Relaxed structures from a DFT study of a free-standing 1.17 nm thick (100) film of NbP (I41md); 7 atomic layers

They can include metastable forms, forms that only their symmetry keeps from distorting, and reference structures, such as a clean host or a free molecule. Many lattices were held, and may come from another functional.

A film (14 Nb and 14 P atoms), relaxed in PBEsol:
28
Lattice="3.3501 0 0 0 11.4742 0 0 0 25.1" pbc="T T F"
P 0 4.559 7.637
P 1.675 7.582 7.624
Nb 0 0.21 7.71
Nb 1.675 2.743 7.706
Nb 1.675 5.694 9.157
Nb 0 8.605 9.19
P 1.675 10.589 9.197
P 0 1.95 9.344
Nb 1.675 2.909 10.936
P 0 4.819 10.898
P 1.675 7.659 10.857
Nb 0 11.468 10.907
P 0 1.916 12.55
Nb 1.675 5.762 12.55
Nb 0 8.597 12.55
P 1.675 10.505 12.55
Nb 1.675 2.909 14.164
P 0 4.819 14.202
P 1.675 7.659 14.243
Nb 0 11.468 14.193
P 0 1.95 15.756
Nb 1.675 5.694 15.943
Nb 0 8.605 15.91
P 1.675 10.589 15.903
Nb 0 0.21 17.39
Nb 1.675 2.743 17.394
P 0 4.559 17.463
P 1.675 7.582 17.476

A film (14 Nb and 14 P atoms), relaxed in r2SCAN:
28
Lattice="3.3501 0 0 0 11.4742 0 0 0 25.1" pbc="T T F"
P 0 4.565 7.54
Nb 0 0.222 7.643
Nb 1.675 2.738 7.641
P 1.675 7.587 7.559
Nb 1.675 5.697 9.094
Nb 0 8.596 9.141
P 1.675 10.588 9.146
P 0 1.946 9.301
P 1.675 7.653 10.838
Nb 1.675 2.904 10.914
P 0 4.821 10.866
Nb 0 11.47 10.883
P 0 1.914 12.55
Nb 1.675 5.759 12.55
Nb 0 8.597 12.55
P 1.675 10.51 12.55
Nb 1.675 2.904 14.186
P 0 4.821 14.234
Nb 0 11.47 14.217
P 1.675 7.653 14.262
P 0 1.946 15.799
Nb 1.675 5.697 16.006
Nb 0 8.596 15.959
P 1.675 10.588 15.954
Nb 0 0.222 17.457
Nb 1.675 2.738 17.459
P 1.675 7.587 17.541
P 0 4.565 17.56

A film (14 Nb and 14 P atoms, net moment 1.4 μB), relaxed in r2SCAN:
28
Lattice="3.3501 0 0 0 11.4742 0 0 0 25.1" pbc="T T F"
P 0 4.583 7.548
Nb 0 0.202 7.642
Nb 1.675 2.765 7.636
P 1.675 7.599 7.56
Nb 1.675 5.707 9.1
Nb 0 8.589 9.153
P 1.675 10.573 9.153
P 0 1.945 9.289
P 1.675 7.646 10.846
Nb 1.675 2.899 10.905
P 0 4.816 10.867
Nb 0 11.472 10.883
P 0 1.914 12.55
Nb 1.675 5.749 12.55
Nb 0 8.594 12.55
P 1.675 10.51 12.55
Nb 1.675 2.899 14.195
P 0 4.816 14.233
Nb 0 11.472 14.217
P 1.675 7.646 14.254
P 0 1.945 15.811
Nb 0 8.589 15.947
P 1.675 10.573 15.947
Nb 1.675 5.707 16
Nb 0 0.202 17.458
Nb 1.675 2.765 17.464
P 1.675 7.599 17.54
P 0 4.583 17.552
